Relaxed point defects in Sr3LaV3O10 (P4/mmm)

Each is one defect in a periodic cell, named by the atoms that it adds and removes. Nearby atoms may have rearranged, and its site needn't be the most stable one. Unless it was free, the lattice is the bulk crystal's, which may come from another functional.

One V vacancy (La10O100Sr30V29, net moment 0.7 μB), relaxed in r2SCAN:
169
Lattice="7.6525 -3.8263 0 3.8263 7.6525 0 0 0 28.2865" pbc="T T T"
V 3.838 0.005 0.007
O 5.781 0.002 0.031
V 7.647 0.012 0.007
O 3.828 1.872 0.031
O 7.651 1.955 0.031
V 3.831 3.815 0.007
O 5.698 3.824 0.031
V 7.641 3.821 0.007
V 0 0 0.095
O 0 0 1.811
Sr 5.739 1.913 1.932
Sr 5.78 -1.961 1.988
O 3.814 -0.052 1.978
O 7.705 -0.012 1.978
Sr 1.865 1.872 1.988
Sr 9.614 1.954 1.988
O 3.774 3.838 1.978
O 7.665 3.878 1.978
Sr 5.699 5.787 1.988
V 3.804 0.012 3.905
V 7.64 -0.022 3.905
V 3.838 3.849 3.905
V 7.675 3.814 3.905
O 7.632 -1.785 4.033
O 2.041 0.02 4.033
O 5.711 0.017 3.954
O 3.843 1.942 3.954
O 7.636 1.884 3.954
O 5.768 3.81 3.954
O 9.437 3.806 4.033
O 3.847 5.611 4.033
O 3.826 -1.913 4.103
O 1.913 3.826 4.103
La 5.826 -2.005 5.73
La 1.822 1.826 5.73
La 9.657 2 5.73
La 5.653 5.831 5.73
La 5.739 1.913 5.779
O 7.562 0.012 5.992
O 3.839 0.09 5.992
O 7.64 3.736 5.992
O 3.917 3.814 5.992
O 0 0 6.201
O 5.726 -1.917 8.13
O 1.909 1.926 8.13
O 5.739 1.913 8.138
O 9.569 1.9 8.13
O 5.753 5.743 8.13
Sr 0 0 8.544
Sr 3.827 -0.003 8.453
Sr 7.656 0 8.453
Sr 3.823 3.826 8.453
Sr 7.652 3.83 8.453
O 3.826 -1.913 10.224
V 5.734 -1.909 10.247
O 7.649 -1.903 10.236
O 1.924 0.004 10.236
O 5.735 0.003 10.22
V 1.917 1.918 10.247
O 3.829 1.918 10.22
V 5.739 1.913 10.246
O 7.65 1.908 10.22
V 9.562 1.908 10.247
O 1.913 3.826 10.224
O 5.744 3.824 10.22
O 9.555 3.823 10.236
O 3.83 5.729 10.236
V 5.744 5.736 10.247
O 5.734 -1.909 12.188
Sr 0 0 12.216
Sr 3.825 0.002 12.209
Sr 7.651 -0.002 12.209
O 1.917 1.918 12.188
O 5.739 1.913 12.185
O 9.561 1.908 12.188
Sr 3.828 3.828 12.209
Sr 7.654 3.824 12.209
O 5.745 5.735 12.188
O 3.826 -1.913 14.14
V 5.739 -1.912 14.13
O 7.652 -1.913 14.136
O 1.913 0 14.136
O 5.74 0.001 14.139
V 1.914 1.914 14.13
O 3.827 1.913 14.139
V 5.739 1.913 14.133
O 7.652 1.914 14.139
V 9.565 1.912 14.13
O 1.913 3.826 14.14
O 5.739 3.826 14.139
O 9.566 3.826 14.136
O 3.827 5.74 14.136
V 5.74 5.738 14.13
Sr 0 0 16.049
O 5.741 -1.913 16.092
Sr 3.826 0 16.05
Sr 7.653 0 16.05
O 1.913 1.912 16.092
O 5.739 1.913 16.092
O 9.565 1.914 16.092
Sr 3.826 3.826 16.05
Sr 7.653 3.827 16.05
O 5.738 5.739 16.092
V 5.74 -1.913 18.014
V 1.913 1.912 18.014
V 5.739 1.913 18.016
V 9.565 1.914 18.014
V 5.738 5.739 18.014
O 3.826 -1.913 18.061
O 7.654 -1.913 18.06
O 1.913 -0.002 18.06
O 5.741 -0.001 18.062
O 3.825 1.912 18.062
O 7.653 1.914 18.062
O 1.913 3.826 18.061
O 5.738 3.827 18.062
O 9.566 3.828 18.06
O 3.824 5.739 18.06
Sr 0 0 19.794
Sr 3.827 -0.002 19.796
Sr 7.655 0.001 19.796
Sr 3.824 3.825 19.796
Sr 7.651 3.829 19.796
O 5.744 -1.912 20.188
O 1.914 1.909 20.188
O 5.739 1.913 20.19
O 9.565 1.917 20.188
O 5.735 5.738 20.188
O 0 0 22.277
O 3.825 -0.015 22.276
O 7.667 -0.001 22.276
O 3.811 3.827 22.276
O 7.653 3.841 22.276
La 5.748 -1.913 22.511
La 1.913 1.905 22.511
La 5.739 1.913 22.515
La 9.566 1.921 22.511
La 5.731 5.739 22.511
O 3.826 -1.913 24.296
O 7.668 -1.922 24.269
O 1.905 -0.016 24.269
O 5.758 -0.002 24.263
O 3.824 1.894 24.263
O 7.655 1.932 24.263
O 1.913 3.826 24.296
O 5.72 3.829 24.263
O 9.574 3.842 24.269
O 3.811 5.748 24.269
V 0 0 24.413
V 3.826 -0.011 24.376
V 7.664 0 24.376
V 3.815 3.826 24.376
V 7.652 3.837 24.376
O 0 0 26.235
O 3.848 0.003 26.321
O 7.65 0.022 26.321
O 3.829 3.804 26.321
O 7.63 3.824 26.321
Sr 5.743 -1.912 26.417
Sr 1.915 1.91 26.417
Sr 5.739 1.913 26.386
Sr 9.564 1.917 26.417
Sr 5.736 5.738 26.417
O 7.66 -1.939 28.249
O 1.888 -0.008 28.249
O 9.591 3.834 28.249
O 3.819 5.765 28.249
O 3.826 -1.913 28.264
O 1.913 3.826 28.264
